Relaxed surfaces of Sr3TiO5 (I4/mcm)

Miller indices refer to the conventional cell with roughly a = 7.0 Å, c = 11.6 Å. A slab's termination, or an adsorbate's site, needn't be the most stable one. Unless it was free, the lattice is the bulk crystal's, which may come from another functional.

A (101) slab (40 O, 24 Sr and 8 Ti atoms), relaxed in r2SCAN with the first 38 atoms held:
72
Lattice="7.5199 0 0 -1.1944 12.258 0 0 0 27.3017" pbc="T T F"
O 0 0 10.697
O 2.911 1.251 10.74
O 3.163 6.129 10.697
O 6.074 7.38 10.74
Sr 0.449 2.259 11.755
Sr 3.612 8.388 11.755
O 5.528 2.156 11.891
O 1.171 8.285 11.891
Ti 3.76 1.94 12.174
Sr 5.341 5.005 12.174
Ti -0.597 8.069 12.174
Sr 0.984 11.134 12.174
O 2.911 3.506 12.457
O 6.074 9.635 12.457
Sr 1.581 5.555 12.593
Sr 4.744 11.684 12.593
O 3.69 0.849 13.608
O -0.668 6.978 13.608
O 0.668 0.783 13.694
O 0 3.881 13.651
O 3.83 6.912 13.694
O 3.163 10.01 13.651
Sr 5.939 2.206 14.709
Sr 1.581 8.335 14.709
O 4.609 4.255 14.845
O 0.252 10.384 14.845
Sr 2.179 2.756 15.128
Ti 3.76 5.821 15.128
Sr 5.341 8.885 15.128
Ti -0.597 11.95 15.128
O 1.992 5.605 15.411
O 5.155 11.734 15.411
Sr -0.449 5.502 15.547
Sr 2.714 11.631 15.547
O 1.446 0.382 16.562
O 4.357 1.632 16.605
O 4.609 6.511 16.562
O 0 7.761 16.605
O 3.429 2.186 8.151
O -0.357 5.845 8.181
O 4.026 11.303 8.288
Sr 1.729 0.759 8.589
O 0.123 2.653 8.852
Sr 4.801 6.603 8.892
O 3.3 8.543 9.033
O 0.928 10.463 9.016
Sr 5.359 1.378 9.142
Ti 2.788 10.303 9.134
Ti 7.008 4.338 9.175
Sr 1.184 7.203 9.53
Sr 5.962 10.337 9.579
Sr 2.811 3.779 9.678
O 5.267 4.281 9.696
O 0.456 4.785 10.643
O 3.247 10.696 10.842
O -0.085 3.194 16.459
O 2.707 9.105 16.658
O 5.416 9.609 17.606
Sr 0.352 10.111 17.624
Sr 4.721 3.553 17.723
Sr 1.979 6.687 17.772
Ti 3.675 9.552 18.127
Sr 6.518 0.254 18.16
Ti 0.375 3.587 18.168
O 2.235 3.427 18.285
O -0.137 5.347 18.268
Sr 5.882 7.287 18.409
O 3.04 11.237 18.45
Sr 2.628 0.873 18.712
O 6.656 2.587 19.014
O 3.52 8.045 19.121
O -0.266 11.705 19.15

A (101) slab with F added as an adsorbate (1 F, 40 O, 24 Sr and 8 Ti atoms, net moment 1 μB), relaxed in r2SCAN with the first 51 atoms held:
73
Lattice="7.5199 0 0 -1.1944 12.258 0 0 0 27.3017" pbc="T T F"
O 3.429 2.186 6.901
O -0.357 5.845 6.931
O 4.026 11.303 7.038
Sr 1.729 0.759 7.339
O 0.123 2.653 7.602
Sr 4.801 6.603 7.642
O 3.3 8.543 7.783
O 0.928 10.463 7.766
Sr 5.359 1.378 7.892
Ti 7.008 4.338 7.925
Ti 2.788 10.303 7.884
Sr 1.184 7.203 8.28
Sr 5.962 10.337 8.329
Sr 2.811 3.779 8.428
O 5.267 4.281 8.446
O 0 0 9.447
O 0.456 4.785 9.393
O 3.163 6.129 9.447
O 2.911 1.251 9.49
O 6.074 7.38 9.49
O 3.247 10.696 9.592
Sr 0.449 2.259 10.505
Sr 3.612 8.388 10.505
O 5.528 2.156 10.641
O 1.171 8.285 10.641
Ti 3.76 1.94 10.924
Sr 5.341 5.005 10.924
Ti -0.597 8.069 10.924
Sr 0.984 11.134 10.924
O 2.911 3.506 11.207
O 6.074 9.635 11.207
Sr 1.581 5.555 11.343
Sr 4.744 11.684 11.343
O 0.668 0.783 12.444
O 3.69 0.849 12.358
O 0 3.881 12.401
O 3.83 6.912 12.444
O -0.668 6.978 12.358
O 3.163 10.01 12.401
Sr 5.939 2.206 13.459
Sr 1.581 8.335 13.459
O 4.609 4.255 13.595
O 0.252 10.384 13.595
Sr 2.179 2.756 13.878
Ti 3.76 5.821 13.878
Sr 5.341 8.885 13.878
Ti -0.597 11.95 13.878
O 1.992 5.605 14.161
O 5.155 11.734 14.161
Sr -0.449 5.502 14.297
Sr 2.714 11.631 14.297
O -0.025 3.054 15.19
O 1.494 0.341 15.328
O -0.048 7.799 15.258
O 4.53 6.381 15.419
O 2.702 9.146 15.44
O 4.399 1.699 15.451
O 5.44 9.712 16.312
Sr 0.376 9.965 16.413
Sr 4.73 3.796 16.456
Sr 6.38 0.43 16.681
Sr 1.914 6.822 16.677
Ti 0.365 3.564 16.891
O -0.239 5.273 16.879
Ti 3.726 9.614 16.885
O 2.24 3.458 17.058
Sr 5.962 7.345 17.235
O 3.099 11.339 17.184
Sr 2.826 1.039 17.31
O 6.6 2.624 17.744
O -0.281 11.925 17.815
O 3.671 8.143 17.892
F 0.501 8.237 18.057

A (101) slab with F added as an adsorbate (1 F, 40 O, 24 Sr and 8 Ti atoms, net moment 1 μB), relaxed in r2SCAN with the first 51 atoms held:
73
Lattice="7.5199 0 0 -1.1944 12.258 0 0 0 27.3017" pbc="T T F"
O 3.429 2.186 6.901
O -0.357 5.845 6.931
O 4.026 11.303 7.038
Sr 1.729 0.759 7.339
O 0.123 2.653 7.602
Sr 4.801 6.603 7.642
O 3.3 8.543 7.783
O 0.928 10.463 7.766
Sr 5.359 1.378 7.892
Ti 7.008 4.338 7.925
Ti 2.788 10.303 7.884
Sr 1.184 7.203 8.28
Sr 5.962 10.337 8.329
Sr 2.811 3.779 8.428
O 5.267 4.281 8.446
O 0 0 9.447
O 0.456 4.785 9.393
O 3.163 6.129 9.447
O 2.911 1.251 9.49
O 6.074 7.38 9.49
O 3.247 10.696 9.592
Sr 0.449 2.259 10.505
Sr 3.612 8.388 10.505
O 5.528 2.156 10.641
O 1.171 8.285 10.641
Ti 3.76 1.94 10.924
Sr 5.341 5.005 10.924
Ti -0.597 8.069 10.924
Sr 0.984 11.134 10.924
O 2.911 3.506 11.207
O 6.074 9.635 11.207
Sr 1.581 5.555 11.343
Sr 4.744 11.684 11.343
O 0.668 0.783 12.444
O 3.69 0.849 12.358
O 0 3.881 12.401
O 3.83 6.912 12.444
O -0.668 6.978 12.358
O 3.163 10.01 12.401
Sr 5.939 2.206 13.459
Sr 1.581 8.335 13.459
O 4.609 4.255 13.595
O 0.252 10.384 13.595
Sr 2.179 2.756 13.878
Ti 3.76 5.821 13.878
Sr 5.341 8.885 13.878
Ti -0.597 11.95 13.878
O 1.992 5.605 14.161
O 5.155 11.734 14.161
Sr -0.449 5.502 14.297
Sr 2.714 11.631 14.297
O -0.067 3.056 15.18
O 3.057 9.232 15.169
O 4.634 6.53 15.283
O 1.439 0.337 15.352
O 4.38 1.718 15.44
O 0.069 7.79 15.467
Sr 4.716 3.809 16.586
Sr 0.391 9.894 16.553
Sr 6.39 0.435 16.665
Sr 2.038 6.51 16.707
Ti 0.348 3.515 16.88
O -0.173 5.254 16.917
O 5.381 9.478 16.89
Ti 3.541 9.651 16.858
O 3.048 11.402 16.932
O 2.197 3.408 16.982
Sr 5.889 7.145 17.248
Sr 2.802 1.054 17.262
O 6.612 2.573 17.769
O 2.353 8.65 17.769
O -0.276 11.908 17.849
F 4.069 5.738 17.917

A (101) slab with F added as an adsorbate (1 F, 40 O, 24 Sr and 8 Ti atoms, net moment 1 μB), relaxed in r2SCAN with the first 51 atoms held:
73
Lattice="7.5199 0 0 -1.1944 12.258 0 0 0 27.3017" pbc="T T F"
O 3.429 2.186 6.901
O -0.357 5.845 6.931
O 4.026 11.303 7.038
Sr 1.729 0.759 7.339
O 0.123 2.653 7.602
Sr 4.801 6.603 7.642
O 3.3 8.543 7.783
O 0.928 10.463 7.766
Sr 5.359 1.378 7.892
Ti 7.008 4.338 7.925
Ti 2.788 10.303 7.884
Sr 1.184 7.203 8.28
Sr 5.962 10.337 8.329
Sr 2.811 3.779 8.428
O 5.267 4.281 8.446
O 0 0 9.447
O 0.456 4.785 9.393
O 3.163 6.129 9.447
O 2.911 1.251 9.49
O 6.074 7.38 9.49
O 3.247 10.696 9.592
Sr 0.449 2.259 10.505
Sr 3.612 8.388 10.505
O 5.528 2.156 10.641
O 1.171 8.285 10.641
Ti 3.76 1.94 10.924
Sr 5.341 5.005 10.924
Ti -0.597 8.069 10.924
Sr 0.984 11.134 10.924
O 2.911 3.506 11.207
O 6.074 9.635 11.207
Sr 1.581 5.555 11.343
Sr 4.744 11.684 11.343
O 0.668 0.783 12.444
O 3.69 0.849 12.358
O 0 3.881 12.401
O 3.83 6.912 12.444
O -0.668 6.978 12.358
O 3.163 10.01 12.401
Sr 5.939 2.206 13.459
Sr 1.581 8.335 13.459
O 4.609 4.255 13.595
O 0.252 10.384 13.595
Sr 2.179 2.756 13.878
Ti 3.76 5.821 13.878
Sr 5.341 8.885 13.878
Ti -0.597 11.95 13.878
O 1.992 5.605 14.161
O 5.155 11.734 14.161
Sr -0.449 5.502 14.297
Sr 2.714 11.631 14.297
O 4.232 1.71 15.248
O 2.845 9.106 15.308
O 1.444 0.291 15.36
O -0.271 3.066 15.361
O 4.618 6.443 15.357
O 0.144 7.724 15.551
O 5.516 9.58 16.339
Sr 0.45 10.016 16.289
Sr 4.796 3.677 16.376
O 2.378 3.97 16.548
Sr 2.076 6.581 16.588
Ti 3.754 9.579 16.812
Ti 0.609 3.616 16.894
Sr 6.495 0.554 16.957
O 3.046 11.244 17.077
O -0.286 5.211 17.198
Sr 5.901 7.254 17.23
Sr 2.757 1.062 17.412
O 0.528 2.221 17.947
O 3.547 8.11 17.85
O -0.224 11.569 17.954
F 4.875 2.033 18.083

A (101) slab (40 O, 24 Sr and 8 Ti atoms), relaxed in r2SCAN with the first 51 atoms held:
72
Lattice="7.5199 0 0 -1.1944 12.258 0 0 0 27.3017" pbc="T T F"
O 3.429 2.186 6.901
O -0.357 5.845 6.931
O 4.026 11.303 7.038
Sr 1.729 0.759 7.339
O 0.123 2.653 7.602
Sr 4.801 6.603 7.642
O 3.3 8.543 7.783
O 0.928 10.463 7.766
Sr 5.359 1.378 7.892
Ti 7.008 4.338 7.925
Ti 2.788 10.303 7.884
Sr 1.184 7.203 8.28
Sr 5.962 10.337 8.329
Sr 2.811 3.779 8.428
O 5.267 4.281 8.446
O 0 0 9.447
O 0.456 4.785 9.393
O 3.163 6.129 9.447
O 2.911 1.251 9.49
O 6.074 7.38 9.49
O 3.247 10.696 9.592
Sr 0.449 2.259 10.505
Sr 3.612 8.388 10.505
O 5.528 2.156 10.641
O 1.171 8.285 10.641
Ti 3.76 1.94 10.924
Sr 5.341 5.005 10.924
Ti -0.597 8.069 10.924
Sr 0.984 11.134 10.924
O 2.911 3.506 11.207
O 6.074 9.635 11.207
Sr 1.581 5.555 11.343
Sr 4.744 11.684 11.343
O 0.668 0.783 12.444
O 3.69 0.849 12.358
O 0 3.881 12.401
O 3.83 6.912 12.444
O -0.668 6.978 12.358
O 3.163 10.01 12.401
Sr 5.939 2.206 13.459
Sr 1.581 8.335 13.459
O 4.609 4.255 13.595
O 0.252 10.384 13.595
Sr 2.179 2.756 13.878
Ti 3.76 5.821 13.878
Sr 5.341 8.885 13.878
Ti -0.597 11.95 13.878
O 1.992 5.605 14.161
O 5.155 11.734 14.161
Sr -0.449 5.502 14.297
Sr 2.714 11.631 14.297
O 1.583 0.449 15.172
O -0.079 3.191 15.21
O 2.839 9.062 15.319
O 4.395 1.668 15.412
O 4.561 6.377 15.414
O 0.089 7.774 15.52
O 5.451 9.601 16.374
Sr 0.389 10.124 16.412
Sr 4.73 3.634 16.478
Sr 2.008 6.623 16.562
Ti 3.696 9.537 16.839
Sr 6.447 0.301 16.898
Ti 0.365 3.586 16.925
O 2.234 3.481 17.043
O -0.173 5.327 17.023
O 2.985 11.208 17.123
Sr 5.892 7.28 17.198
Sr 2.648 0.933 17.381
O 6.642 2.602 17.776
O -0.287 11.8 17.803
O 3.507 8.064 17.869

A (101) slab (40 O, 24 Sr and 8 Ti atoms), relaxed in HSE06+D4 with the first 51 atoms held:
72
Lattice="7.5199 0 0 -1.1944 12.258 0 0 0 27.3017" pbc="T T F"
O 3.429 2.186 6.901
O -0.357 5.845 6.931
O 4.026 11.303 7.038
Sr 1.729 0.759 7.339
O 0.123 2.653 7.602
Sr 4.801 6.603 7.642
O 3.3 8.543 7.783
O 0.928 10.463 7.766
Sr 5.359 1.378 7.892
Ti 7.008 4.338 7.925
Ti 2.788 10.303 7.884
Sr 1.184 7.203 8.28
Sr 5.962 10.337 8.329
Sr 2.811 3.779 8.428
O 5.267 4.281 8.446
O 0 0 9.447
O 0.456 4.785 9.393
O 3.163 6.129 9.447
O 2.911 1.251 9.49
O 6.074 7.38 9.49
O 3.247 10.696 9.592
Sr 0.449 2.259 10.505
Sr 3.612 8.388 10.505
O 5.528 2.156 10.641
O 1.171 8.285 10.641
Ti 3.76 1.94 10.924
Sr 5.341 5.005 10.924
Ti -0.597 8.069 10.924
Sr 0.984 11.134 10.924
O 2.911 3.506 11.207
O 6.074 9.635 11.207
Sr 1.581 5.555 11.343
Sr 4.744 11.684 11.343
O 0.668 0.783 12.444
O 3.69 0.849 12.358
O 0 3.881 12.401
O 3.83 6.912 12.444
O -0.668 6.978 12.358
O 3.163 10.01 12.401
Sr 5.939 2.206 13.459
Sr 1.581 8.335 13.459
O 4.609 4.255 13.595
O 0.252 10.384 13.595
Sr 2.179 2.756 13.878
Ti 3.76 5.821 13.878
Sr 5.341 8.885 13.878
Ti -0.597 11.95 13.878
O 1.992 5.605 14.161
O 5.155 11.734 14.161
Sr -0.449 5.502 14.297
Sr 2.714 11.631 14.297
O 1.594 0.452 15.138
O -0.08 3.203 15.198
O 2.782 9.07 15.341
O 4.4 1.658 15.406
O 4.544 6.38 15.399
O 0.065 7.764 15.499
O 5.422 9.56 16.337
Sr 0.35 10.095 16.378
Sr 4.705 3.606 16.466
Sr 1.988 6.649 16.54
Ti 3.683 9.531 16.829
Sr 6.426 0.309 16.902
Ti 0.36 3.587 16.902
O 2.212 3.434 17.025
O -0.152 5.327 17.012
O 3.014 11.204 17.129
Sr 5.879 7.263 17.169
Sr 2.628 0.899 17.345
O 6.635 2.613 17.743
O -0.308 11.779 17.75
O 3.498 8.066 17.85

A (101) slab with F added as an adsorbate (1 F, 40 O, 24 Sr and 8 Ti atoms, net moment 1 μB), relaxed in HSE06+D4 with the first 51 atoms held:
73
Lattice="7.5199 0 0 -1.1944 12.258 0 0 0 27.3017" pbc="T T F"
O 3.429 2.186 6.901
O -0.357 5.845 6.931
O 4.026 11.303 7.038
Sr 1.729 0.759 7.339
O 0.123 2.653 7.602
Sr 4.801 6.603 7.642
O 3.3 8.543 7.783
O 0.928 10.463 7.766
Sr 5.359 1.378 7.892
Ti 7.008 4.338 7.925
Ti 2.788 10.303 7.884
Sr 1.184 7.203 8.28
Sr 5.962 10.337 8.329
Sr 2.811 3.779 8.428
O 5.267 4.281 8.446
O 0 0 9.447
O 0.456 4.785 9.393
O 3.163 6.129 9.447
O 2.911 1.251 9.49
O 6.074 7.38 9.49
O 3.247 10.696 9.592
Sr 0.449 2.259 10.505
Sr 3.612 8.388 10.505
O 5.528 2.156 10.641
O 1.171 8.285 10.641
Ti 3.76 1.94 10.924
Sr 5.341 5.005 10.924
Ti -0.597 8.069 10.924
Sr 0.984 11.134 10.924
O 2.911 3.506 11.207
O 6.074 9.635 11.207
Sr 1.581 5.555 11.343
Sr 4.744 11.684 11.343
O 0.668 0.783 12.444
O 3.69 0.849 12.358
O 0 3.881 12.401
O 3.83 6.912 12.444
O -0.668 6.978 12.358
O 3.163 10.01 12.401
Sr 5.939 2.206 13.459
Sr 1.581 8.335 13.459
O 4.609 4.255 13.595
O 0.252 10.384 13.595
Sr 2.179 2.756 13.878
Ti 3.76 5.821 13.878
Sr 5.341 8.885 13.878
Ti -0.597 11.95 13.878
O 1.992 5.605 14.161
O 5.155 11.734 14.161
Sr -0.449 5.502 14.297
Sr 2.714 11.631 14.297
O -0.011 3.065 15.164
O -0.056 7.792 15.246
O 1.497 0.337 15.302
O 4.399 1.688 15.448
O 4.524 6.373 15.404
O 2.667 9.153 15.448
O 5.413 9.678 16.281
Sr 4.707 3.767 16.445
Sr 0.341 9.941 16.383
Sr 6.358 0.425 16.678
Sr 1.889 6.838 16.662
Ti 0.364 3.557 16.858
O -0.215 5.265 16.861
Ti 3.714 9.605 16.868
O 2.223 3.409 17.035
Sr 5.946 7.326 17.205
O 3.119 11.33 17.18
Sr 2.814 1.008 17.276
O 6.596 2.624 17.694
O -0.299 11.902 17.795
O 3.662 8.143 17.866
F 0.466 8.235 18.043

A (111) slab (50 O, 30 Sr and 10 Ti atoms), relaxed in r2SCAN+rVV10 with the first 32 atoms held:
90
Lattice="9.6945 0 0 -4.8472 12.4051 0 0 0 26.5547" pbc="T T F"
O -2.424 8.515 11.293
O 2.424 2.152 11.67
O -1.007 5.911 11.727
O 5.855 5.911 11.727
Sr 2.424 10.237 11.692
Sr 0 0.734 12.162
Sr 4.847 0.734 12.162
Ti -2.424 6.936 12.162
Ti 2.424 6.936 12.162
Sr 7.271 3.636 12.631
O 1.007 7.961 12.597
O 3.84 7.961 12.597
O -2.424 11.72 12.654
O 2.424 5.358 13.03
O 0 3.361 13.277
O 4.847 3.361 13.277
Sr -0.702 9.564 13.277
Sr 5.549 9.564 13.277
O 7.271 1.365 13.524
Sr 2.424 3.087 13.923
O -2.424 7.408 13.901
O 1.007 11.167 13.958
O 3.84 11.167 13.958
Sr 0 5.989 14.393
Sr 4.847 5.989 14.393
Ti -2.424 12.192 14.393
Ti 2.424 12.192 14.393
O 1.007 0.812 14.828
O 3.84 0.812 14.828
O 7.271 4.57 14.885
Sr 2.424 8.891 14.862
O -2.424 10.613 15.261
Ti -2.336 8.874 7.685
O -1.03 9.937 8.129
O 7.713 1.13 8.218
Sr 0.093 2.563 8.176
Sr 2.449 5.47 8.268
O 5.855 9.561 8.298
O -1.966 7.4 8.493
O -0.053 4.818 8.629
O 4.726 5.802 8.89
O 2.432 3.216 9.04
Sr 0.762 11.342 8.986
Sr 4.174 11.294 8.966
Sr 7.096 5.19 9.224
O 2.463 9.564 9.348
O 1.167 0.586 9.432
O 4.03 0.593 9.83
Ti 2.569 1.623 9.929
Ti 7.293 1.682 9.897
Sr 4.67 7.98 9.96
Sr 0.077 8.084 10.062
O 6.124 3.018 10.299
O 2.234 6.482 10.417
Sr -2.414 10.831 10.356
O -0.868 2.435 10.488
O 7.058 0.131 10.806
Sr 4.211 4.277 11.024
O -0.011 10.361 11.032
Sr 0.67 4.272 11.11
O 4.837 10.645 11.114
Sr -0.67 2.451 15.445
O 0.01 8.483 15.441
Sr 5.483 2.446 15.531
O 4.858 8.767 15.523
O 2.636 6.592 15.749
O 7.461 0.241 16.138
O 0.868 4.288 16.067
Sr -2.433 8.297 16.198
O 3.571 3.705 16.256
Sr 4.77 11.044 16.493
Ti 7.125 5.1 16.626
Sr 0.177 11.148 16.595
Ti 2.402 5.041 16.658
O 5.664 6.13 16.725
O -1.167 6.137 17.123
O 2.384 9.564 17.206
Sr 2.599 1.533 17.33
O 7.263 3.507 17.514
Sr 0.673 7.834 17.588
Sr 4.085 7.786 17.568
O 4.969 0.921 17.665
O 0.053 1.904 17.925
O -2.881 11.728 18.061
Sr 7.246 1.253 18.287
O 1.981 5.593 18.337
O -1.007 9.567 18.257
Sr -0.093 4.16 18.379
O 5.877 9.191 18.426
Ti -2.511 10.254 18.87

A (101) slab (60 O, 36 Sr and 12 Ti atoms), relaxed in r2SCAN+rVV10 with the first 42 atoms held:
108
Lattice="6.855 0 0 0 13.3184 0 0 0 33.107" pbc="T T F"
O 5.854 1.123 13.577
O 3.428 3.131 13.615
O 2.426 7.782 13.577
O 0 9.79 13.615
O 1.001 5.139 13.652
O 4.429 11.798 13.652
Sr 1.218 2.504 14.659
Sr 4.645 9.164 14.659
O 2.426 0.389 14.799
O 5.854 7.049 14.799
Ti 0 5.578 15.084
Sr 3.428 5.578 15.084
Sr 0 12.238 15.084
Ti 3.428 12.238 15.084
O 5.854 4.108 15.37
O 2.426 10.767 15.37
Sr 4.645 1.993 15.51
Sr 1.218 8.653 15.51
O 1.001 6.018 16.516
O 4.429 12.677 16.516
O 0 1.367 16.554
O 2.426 3.375 16.591
O 3.428 8.026 16.554
O 5.854 10.034 16.591
Sr 2.21 0.74 17.597
Sr 5.638 7.399 17.597
O 4.429 5.285 17.737
O 1.001 11.944 17.737
Sr 0 3.814 18.023
Ti 3.428 3.814 18.023
Ti 0 10.474 18.023
Sr 3.428 10.474 18.023
O 4.429 2.344 18.308
O 1.001 9.003 18.308
Sr 5.638 0.229 18.448
Sr 2.21 6.889 18.448
O 1.001 1.611 19.53
O 2.426 4.254 19.455
O 0 6.262 19.492
O 4.429 8.27 19.53
O 5.854 10.913 19.455
O 3.428 12.921 19.492
O 5.078 3.462 8.224
O 1.633 8.609 8.181
O 6.822 0.419 8.305
Sr 4.841 12.736 8.693
Sr 1.18 6.16 8.842
O 2.324 4.02 8.972
O 6.165 10.658 9.014
O 3.002 1.052 9.088
Sr 0.285 2.506 9.065
Ti 3.654 2.763 9.08
O 5.871 7.656 9.109
Ti 0.195 9.076 9.161
Sr 3.681 9.086 9.385
Sr 1.411 12.366 9.393
Sr 4.809 5.503 9.66
O 3.392 11.219 10.326
O 2.77 6.806 10.52
O 0.006 5.177 10.71
O 4.18 3.06 10.801
O 0.84 9.205 10.848
O 5.482 0.141 10.958
O 0.876 2.161 11.656
Sr 2.181 4.286 11.676
Sr 5.674 10.92 11.656
O 4.491 8.743 11.897
Ti 6.757 0.667 12.073
Sr 3.418 0.927 12.136
Ti 3.441 7.306 12.147
O 1.019 12.553 12.185
Sr 6.798 7.42 12.293
Sr 2.168 10.422 12.491
Sr 5.629 3.77 12.582
O 4.429 5.879 12.559
O 2.426 10.173 20.548
Sr 1.226 12.282 20.525
Sr 4.687 5.63 20.616
Sr 0.057 8.632 20.814
O 5.836 3.499 20.922
Sr 3.438 1.807 20.971
Ti 0.098 2.067 21.034
Ti 3.414 8.746 20.96
O 2.364 7.309 21.21
Sr 4.674 11.766 21.431
O 5.979 0.573 21.451
Sr 1.181 5.132 21.451
O 1.373 2.592 22.149
O 6.015 6.847 22.259
O 2.675 12.992 22.306
O 6.849 10.875 22.397
O 4.085 9.246 22.587
O 3.463 4.833 22.781
Sr 2.046 10.549 23.447
Sr 5.444 3.686 23.714
Sr 3.174 6.966 23.722
Ti 6.66 6.976 23.946
Sr 6.57 0.228 24.042
O 3.853 1.682 24.019
O 0.984 8.396 23.998
Ti 3.201 13.289 24.027
O 0.69 5.394 24.093
O 4.531 12.032 24.135
Sr 5.675 9.892 24.265
Sr 2.014 3.316 24.414
O 0.033 2.314 24.802
O 5.222 7.444 24.926
O 1.777 12.59 24.883
